Relaxed structures from a DFT study of Be on Ga's site at the perfect screw dislocation in GaP (F-43m)

They can include metastable forms and reference structures, such as a clean host or a free molecule. Learned potentials proposed many of the starting structures, and made any amorphous part.

The host after the guest has left (288 Ga and 288 P atoms), relaxed in r2SCAN:
576
Lattice="20.4179 -18.8984 1.9269 19.8643 18.8984 -1.9277 0 0 15.4207" pbc="T T T"
Ga 28.944 9.837 -0.939
P 13.31 8.984 -0.713
P 26.704 9.098 -0.728
Ga 13.306 6.625 -0.644
Ga 15.534 9.787 -0.571
Ga 24.45 13.035 -0.574
P 17.796 5.889 -0.481
P 24.482 5.944 -0.542
Ga 20.018 6.697 -0.466
P 20.008 9.058 -0.508
Ga 22.233 9.865 -0.546
P 15.532 12.148 -0.538
P 22.224 12.228 -0.488
Ga 17.752 12.957 -0.454
Ga 17.825 3.531 -0.34
P 17.731 15.317 -0.312
Ga 19.943 16.137 -0.285
Ga 39.156 0.387 0.023
P 19.872 18.492 -0.03
Ga 5.564 0.46 0.097
Ga 28.857 0.524 0.231
P 24.703 -3.514 0.377
Ga 13.576 -2.842 0.368
P 5.475 2.807 0.37
Ga 34.587 3.47 0.407
Ga 26.927 -2.698 0.465
P 32.366 2.631 0.564
Ga 7.7 3.556 0.608
Ga 11.349 -6.053 0.741
P 11.394 -3.734 0.661
P 7.7 5.927 0.712
P 29.222 -6.676 0.814
Ga 30.078 6.685 0.865
P 30.082 9.049 0.941
Ga 9.932 6.672 1.029
P 9.938 9.038 0.951
P 9.089 -6.7 1.071
Ga 31.441 -5.903 1.156
P 31.419 -3.508 1.248
Ga 27.831 3.673 1.243
P 27.825 6.003 1.166
Ga 12.178 9.784 1.167
Ga 25.589 9.884 1.239
P 12.238 2.68 1.295
P 14.438 5.858 1.327
P 25.59 12.251 1.308
Ga 16.664 6.657 1.424
Ga 23.364 6.728 1.394
P 16.657 9.019 1.374
P 23.359 9.09 1.366
Ga 18.881 9.825 1.421
Ga 14.405 12.933 1.375
P 4.554 -3.499 1.519
Ga 33.666 -2.808 1.524
Ga 6.767 -2.662 1.451
P 10.302 -0.552 1.502
P 25.627 2.798 1.519
Ga 14.453 3.495 1.47
P 21.141 5.919 1.469
P 18.87 12.185 1.469
Ga 21.091 12.995 1.464
P 18.949 2.742 1.622
Ga 21.163 3.558 1.606
P 21.059 15.353 1.616
P 33.524 -0.457 1.827
Ga 12.44 0.355 1.845
Ga 25.587 0.427 1.827
P 16.823 -0.433 1.949
P 23.407 -0.379 1.911
Ga 2.198 0.422 1.925
Ga 19.028 0.389 1.899
Ga 35.77 0.359 1.927
P 6.686 -0.323 2.004
P 19.225 -16.156 2.2
Ga 21.44 -15.336 2.216
P 21.335 -3.547 2.202
Ga 16.886 -2.79 2.19
Ga 23.548 -2.726 2.241
P 21.415 -12.976 2.35
P 19.146 -6.716 2.349
P 14.673 -3.604 2.314
P 35.728 2.707 2.289
Ga 4.361 3.587 2.309
Ga 16.936 -12.25 2.393
Ga 23.638 -12.172 2.423
P 16.93 -9.886 2.444
Ga 19.155 -9.077 2.397
Ga 14.683 -5.963 2.443
Ga 21.367 -5.905 2.354
P 14.708 -13.058 2.487
P 23.636 -9.808 2.452
P 25.865 -6.639 2.511
P 28.128 -3.483 2.526
Ga 10.196 -2.8 2.498
Ga 25.861 -9.001 2.582
P 8.825 2.886 2.622
Ga 31.218 3.495 2.625
Ga 12.457 -9.108 2.651
P 12.46 -6.752 2.666
Ga 28.105 -5.86 2.686
P 31.22 5.866 2.722
Ga 8.744 0.565 2.895
Ga 28.885 0.563 2.85
Ga 28.949 9.854 2.918
P 11.079 5.872 3.023
P 32.6 -6.757 3.079
Ga 7.963 -5.862 3.059
P 28.965 2.884 3.124
Ga 11.078 3.499 3.12
Ga 26.709 6.739 3.144
P 13.298 9.018 3.145
P 26.711 9.1 3.14
P 7.987 -3.485 3.219
Ga 30.338 -2.799 3.247
Ga 13.307 6.651 3.214
P 24.484 5.95 3.316
P 20.005 9.051 3.346
Ga 15.529 9.799 3.284
Ga 22.23 9.858 3.309
P 15.522 12.161 3.317
Ga 24.448 13.026 3.275
P 34.813 -3.606 3.43
Ga 24.503 3.589 3.436
P 17.789 5.878 3.374
Ga 20.012 6.69 3.387
P 22.223 12.22 3.365
Ga 17.745 12.965 3.403
Ga 3.407 -2.723 3.504
P 15.589 2.703 3.456
Ga 17.812 3.516 3.516
P 17.716 15.326 3.546
Ga 37.026 -2.791 3.555
P 22.288 2.778 3.551
Ga 19.931 16.143 3.575
P 26.827 -0.325 3.741
P 3.265 -0.377 3.834
P 20.149 -0.405 3.848
P 36.963 -0.434 3.794
Ga 15.63 0.357 3.818
Ga 22.34 0.423 3.819
Ga 39.169 0.388 3.845
P 19.846 18.498 3.838
P 13.383 -0.458 3.918
Ga 5.446 0.428 3.918
Ga 32.582 0.355 3.901
P 22.564 -16.122 4.121
P 18.009 -3.58 4.13
Ga 20.22 -2.76 4.103
Ga 18.088 -15.38 4.157
P 24.694 -3.499 4.228
Ga 13.524 -2.808 4.222
P 30.444 -0.552 4.245
P 5.486 2.799 4.227
P 18.065 -13.018 4.3
Ga 20.289 -12.206 4.285
P 20.282 -9.844 4.326
P 22.5 -6.673 4.306
Ga 18.03 -5.94 4.271
Ga 26.907 -2.664 4.295
Ga 34.595 3.495 4.279
P 24.759 -12.953 4.357
Ga 15.813 -9.109 4.388
Ga 22.507 -9.036 4.364
P 15.81 -6.749 4.355
Ga 24.726 -5.863 4.394
Ga 13.59 -12.268 4.459
Ga 26.984 -12.166 4.528
P 13.59 -9.911 4.529
P 26.984 -9.808 4.533
P 11.278 -3.509 4.497
P 32.379 2.68 4.452
Ga 7.689 3.673 4.505
Ga 11.299 -5.904 4.59
P 7.684 6.004 4.581
P 29.229 -6.7 4.673
Ga 30.073 6.671 4.713
Ga 29.22 -9.06 4.754
P 9.941 9.049 4.809
P 30.079 9.038 4.79
P 9.08 -6.675 4.933
Ga 9.937 6.685 4.884
Ga 31.49 -6.053 5.003
P 27.841 5.928 5.033
P 31.535 -3.735 5.083
Ga 27.841 3.557 5.137
Ga 12.178 9.791 5.056
Ga 25.579 9.889 5.092
P 12.225 2.632 5.18
P 14.432 5.84 5.178
P 16.655 9.015 5.224
P 23.355 9.085 5.222
P 25.575 12.247 5.167
Ga 14.404 12.929 5.246
Ga 6.786 -2.699 5.279
Ga 14.446 3.47 5.333
P 21.137 5.92 5.324
Ga 16.659 6.65 5.278
Ga 23.359 6.724 5.25
Ga 18.881 9.824 5.273
P 18.873 12.186 5.319
Ga 21.097 12.998 5.315
P 4.561 -3.513 5.367
Ga 33.717 -2.843 5.377
P 25.616 2.808 5.376
Ga 8.716 0.523 5.513
P 18.948 2.742 5.473
Ga 21.162 3.561 5.457
P 21.069 15.359 5.463
Ga 25.705 0.461 5.648
P 33.781 -0.487 5.7
P 16.819 -0.441 5.745
Ga 19.015 0.386 5.723
P 6.578 -0.372 5.792
P 23.488 -0.364 5.763
Ga 2.19 0.422 5.811
Ga 35.932 0.363 5.786
Ga 12.352 0.319 5.914
P 19.225 -16.157 6.05
Ga 16.877 -2.795 6.029
Ga 21.439 -15.342 6.066
P 14.666 -3.612 6.138
P 21.347 -3.538 6.065
Ga 23.562 -2.713 6.104
P 35.757 2.705 6.139
Ga 4.358 3.586 6.149
P 21.417 -12.981 6.203
P 19.151 -6.709 6.209
Ga 21.374 -5.899 6.213
Ga 16.941 -12.24 6.252
Ga 23.639 -12.174 6.278
P 16.935 -9.877 6.305
P 23.632 -9.814 6.306
Ga 19.159 -9.071 6.255
Ga 14.68 -5.971 6.283
P 14.716 -13.041 6.354
Ga 25.86 -9.023 6.432
P 25.853 -6.66 6.36
P 28.088 -3.514 6.351
P 8.82 2.762 6.412
Ga 12.453 -9.114 6.472
P 12.452 -6.754 6.462
Ga 28.085 -5.877 6.529
P 30.43 -0.571 6.548
Ga 31.181 3.503 6.506
Ga 10.196 -2.894 6.566
P 31.206 5.872 6.583
Ga 28.944 9.837 6.771
Ga 7.944 -5.874 6.927
Ga 30.337 -2.896 6.889
P 10.29 -0.569 6.908
P 11.065 5.866 6.873
P 32.595 -6.749 6.994
P 28.962 2.764 7.044
Ga 11.039 3.499 6.95
Ga 26.702 6.745 6.971
P 13.31 8.984 6.997
P 26.704 9.099 6.982
P 7.947 -3.512 7.106
Ga 13.306 6.625 7.066
Ga 15.534 9.787 7.139
Ga 24.45 13.035 7.136
P 17.796 5.889 7.229
P 24.482 5.944 7.168
Ga 20.018 6.697 7.244
P 20.008 9.058 7.203
Ga 22.233 9.865 7.164
P 15.533 12.148 7.173
P 22.224 12.228 7.222
P 34.808 -3.611 7.318
P 15.614 2.709 7.317
Ga 24.497 3.584 7.307
Ga 17.753 12.957 7.257
Ga 37.019 -2.794 7.426
Ga 3.421 -2.715 7.353
P 22.28 2.777 7.404
Ga 17.825 3.531 7.37
P 17.732 15.317 7.398
Ga 19.943 16.137 7.425
Ga 32.493 0.318 7.541
Ga 22.331 0.421 7.645
P 3.347 -0.366 7.693
P 20.122 -0.401 7.69
P 26.719 -0.372 7.663
P 36.96 -0.44 7.711
Ga 15.79 0.367 7.669
Ga 39.156 0.387 7.733
P 19.872 18.492 7.681
P 13.64 -0.485 7.755
Ga 5.564 0.46 7.807
Ga 28.857 0.524 7.942
P 22.558 -16.12 7.979
Ga 18.102 -15.37 8.013
P 17.993 -3.574 7.982
Ga 20.207 -2.756 7.953
Ga 20.295 -12.204 8.139
Ga 18.021 -5.935 8.125
P 24.703 -3.514 8.087
Ga 13.576 -2.842 8.078
P 5.475 2.807 8.08
Ga 34.587 3.47 8.118
P 18.073 -13.012 8.154
P 24.761 -12.951 8.215
P 20.285 -9.844 8.181
Ga 15.804 -9.103 8.245
Ga 22.509 -9.038 8.22
P 15.797 -6.74 8.212
P 22.501 -6.677 8.163
Ga 24.726 -5.873 8.25
Ga 26.927 -2.698 8.176
Ga 13.577 -12.253 8.318
P 32.366 2.631 8.275
Ga 7.7 3.556 8.319
Ga 26.981 -12.147 8.412
P 13.572 -9.884 8.385
P 26.985 -9.79 8.401
P 11.394 -3.734 8.371
P 7.7 5.927 8.422
P 29.222 -6.676 8.524
Ga 11.349 -6.053 8.452
Ga 29.227 -9.046 8.612
Ga 30.078 6.685 8.575
Ga 9.932 6.671 8.739
P 9.938 9.038 8.662
P 30.082 9.049 8.652
P 9.089 -6.7 8.781
Ga 31.441 -5.904 8.866
P 27.825 6.003 8.877
Ga 12.178 9.783 8.878
Ga 25.589 9.884 8.949
P 31.42 -3.509 8.959
P 12.238 2.68 9.005
Ga 27.83 3.673 8.953
P 14.438 5.858 9.037
P 25.59 12.251 9.018
Ga 16.664 6.657 9.134
Ga 23.364 6.728 9.104
P 16.657 9.019 9.084
P 23.359 9.09 9.076
Ga 18.881 9.825 9.131
Ga 14.405 12.932 9.085
P 4.554 -3.499 9.229
Ga 33.666 -2.808 9.234
Ga 6.767 -2.662 9.161
P 10.302 -0.552 9.212
P 25.627 2.798 9.23
Ga 14.453 3.495 9.181
P 21.141 5.919 9.179
P 18.87 12.185 9.179
Ga 21.091 12.995 9.174
P 18.949 2.742 9.333
Ga 21.163 3.558 9.317
P 21.059 15.353 9.326
P 33.524 -0.458 9.537
Ga 25.587 0.427 9.538
P 23.406 -0.379 9.621
Ga 2.198 0.422 9.636
Ga 12.441 0.355 9.556
Ga 19.028 0.389 9.609
Ga 35.771 0.359 9.637
P 16.823 -0.433 9.66
P 6.686 -0.324 9.715
P 19.225 -16.156 9.91
Ga 21.44 -15.336 9.926
P 21.335 -3.547 9.913
Ga 16.886 -2.79 9.9
P 14.673 -3.604 10.025
Ga 23.548 -2.726 9.951
P 35.729 2.707 9.999
Ga 4.361 3.587 10.02
P 21.415 -12.976 10.06
Ga 16.936 -12.25 10.103
Ga 23.638 -12.172 10.133
Ga 19.155 -9.077 10.107
P 19.146 -6.716 10.059
Ga 21.367 -5.905 10.065
P 14.708 -13.058 10.197
P 16.93 -9.886 10.155
P 23.636 -9.808 10.162
P 25.865 -6.639 10.221
Ga 14.683 -5.963 10.153
P 28.128 -3.483 10.236
Ga 10.196 -2.8 10.209
Ga 25.861 -9.001 10.292
P 8.825 2.886 10.333
Ga 31.218 3.495 10.335
Ga 12.457 -9.108 10.362
P 12.46 -6.752 10.377
Ga 28.105 -5.86 10.396
P 31.221 5.866 10.432
Ga 8.744 0.565 10.606
Ga 28.884 0.563 10.56
Ga 28.949 9.854 10.629
P 11.079 5.872 10.733
P 32.6 -6.757 10.789
Ga 7.963 -5.862 10.769
P 28.965 2.884 10.834
Ga 11.078 3.499 10.831
P 26.711 9.1 10.85
P 7.987 -3.485 10.929
Ga 13.307 6.651 10.924
Ga 26.709 6.739 10.854
P 13.298 9.018 10.856
Ga 30.338 -2.8 10.957
P 24.484 5.949 11.026
Ga 15.529 9.799 10.994
Ga 22.23 9.858 11.019
P 15.522 12.161 11.028
Ga 24.448 13.026 10.986
P 34.813 -3.606 11.141
Ga 24.503 3.589 11.146
P 17.789 5.878 11.084
Ga 20.012 6.69 11.098
P 20.005 9.051 11.057
P 22.223 12.22 11.075
Ga 17.745 12.965 11.113
Ga 3.407 -2.723 11.214
P 15.589 2.703 11.166
Ga 17.812 3.516 11.226
Ga 37.026 -2.791 11.265
P 22.288 2.778 11.262
P 17.716 15.326 11.257
Ga 19.931 16.143 11.285
P 3.265 -0.377 11.545
P 36.964 -0.434 11.505
P 26.826 -0.325 11.451
Ga 15.63 0.357 11.529
Ga 22.34 0.423 11.53
P 19.846 18.498 11.549
P 13.383 -0.458 11.629
P 20.149 -0.405 11.558
Ga 5.446 0.428 11.628
Ga 32.583 0.355 11.611
Ga 39.169 0.388 11.556
P 22.564 -16.122 11.831
P 18.009 -3.58 11.84
Ga 20.22 -2.76 11.813
Ga 18.088 -15.38 11.868
P 24.694 -3.499 11.938
Ga 13.524 -2.808 11.932
P 5.486 2.799 11.937
P 18.065 -13.018 12.01
Ga 20.289 -12.206 11.996
P 20.282 -9.844 12.036
P 22.499 -6.673 12.016
Ga 18.03 -5.94 11.982
Ga 26.907 -2.664 12.005
P 30.444 -0.552 11.953
Ga 34.595 3.495 11.989
P 24.759 -12.953 12.067
Ga 15.813 -9.109 12.099
Ga 22.507 -9.036 12.074
P 15.81 -6.749 12.066
Ga 24.726 -5.863 12.105
Ga 13.59 -12.268 12.169
Ga 26.984 -12.166 12.238
P 13.591 -9.911 12.24
P 26.984 -9.808 12.243
P 11.278 -3.509 12.207
P 32.379 2.68 12.161
Ga 7.689 3.673 12.215
Ga 11.299 -5.904 12.3
P 7.684 6.004 12.291
P 29.229 -6.7 12.383
Ga 30.073 6.671 12.423
Ga 29.22 -9.06 12.464
P 9.941 9.049 12.52
P 30.079 9.038 12.5
P 9.08 -6.675 12.643
Ga 9.937 6.685 12.594
Ga 31.49 -6.053 12.713
P 27.841 5.928 12.743
P 31.535 -3.735 12.794
Ga 27.841 3.557 12.847
Ga 12.178 9.791 12.766
Ga 25.579 9.889 12.803
P 12.225 2.632 12.89
P 14.432 5.84 12.889
P 16.655 9.015 12.934
P 23.355 9.085 12.932
P 25.575 12.247 12.877
Ga 6.786 -2.699 12.989
Ga 14.446 3.47 13.044
P 21.137 5.92 13.034
Ga 16.659 6.65 12.988
Ga 23.359 6.724 12.961
Ga 18.881 9.824 12.984
P 18.873 12.186 13.029
Ga 14.404 12.93 12.956
Ga 21.097 12.998 13.026
P 4.561 -3.513 13.077
Ga 33.717 -2.843 13.087
P 25.616 2.807 13.086
Ga 8.716 0.523 13.224
P 18.948 2.742 13.184
Ga 21.162 3.561 13.167
P 21.069 15.359 13.173
P 33.781 -0.487 13.41
Ga 19.015 0.386 13.433
Ga 25.705 0.46 13.358
P 6.578 -0.372 13.502
P 16.819 -0.441 13.456
P 23.488 -0.364 13.473
Ga 2.19 0.422 13.522
Ga 35.932 0.363 13.497
Ga 12.352 0.319 13.625
Ga 16.877 -2.795 13.74
P 19.225 -16.157 13.76
Ga 21.439 -15.342 13.776
P 14.666 -3.612 13.848
P 21.347 -3.538 13.775
Ga 23.562 -2.713 13.814
P 35.757 2.705 13.849
P 21.417 -12.981 13.913
P 19.151 -6.709 13.92
Ga 21.374 -5.899 13.923
Ga 4.358 3.586 13.86
Ga 16.941 -12.24 13.962
Ga 23.639 -12.174 13.989
P 16.935 -9.877 14.015
P 23.632 -9.814 14.016
Ga 19.159 -9.071 13.965
Ga 14.68 -5.971 13.993
P 14.716 -13.041 14.064
Ga 25.86 -9.023 14.142
P 25.853 -6.66 14.07
P 28.088 -3.514 14.06
P 8.82 2.762 14.122
Ga 12.453 -9.114 14.183
P 12.452 -6.754 14.172
Ga 28.084 -5.877 14.239
Ga 31.181 3.503 14.217
Ga 10.196 -2.894 14.277
P 30.43 -0.57 14.256
P 31.206 5.872 14.293
Ga 7.944 -5.874 14.637
Ga 30.336 -2.896 14.599
P 10.29 -0.569 14.619
P 11.065 5.866 14.584
P 32.594 -6.749 14.704
Ga 11.039 3.499 14.66
Ga 26.702 6.745 14.682
P 7.947 -3.512 14.816
P 28.962 2.764 14.754
P 34.808 -3.611 15.028
P 15.614 2.709 15.027
Ga 24.498 3.584 15.017
Ga 37.019 -2.794 15.137
Ga 3.421 -2.716 15.063
P 22.28 2.777 15.114
Ga 32.493 0.318 15.251
P 3.347 -0.366 15.403
P 20.122 -0.401 15.401
P 26.719 -0.372 15.373
P 36.96 -0.44 15.422
Ga 15.79 0.367 15.379
Ga 22.331 0.421 15.355
P 13.64 -0.485 15.466
P 22.558 -16.12 15.69
Ga 18.102 -15.37 15.723
P 17.993 -3.574 15.692
Ga 20.207 -2.756 15.664
Ga 20.295 -12.204 15.849
Ga 18.021 -5.935 15.836
P 18.073 -13.012 15.864
P 24.761 -12.951 15.925
P 20.285 -9.844 15.891
Ga 22.509 -9.038 15.93
P 15.797 -6.74 15.922
P 22.501 -6.677 15.873
Ga 13.577 -12.253 16.028
Ga 15.804 -9.103 15.955
Ga 24.726 -5.873 15.96
Ga 26.981 -12.146 16.123
P 13.572 -9.884 16.096
P 26.985 -9.79 16.112
Ga 29.227 -9.046 16.323
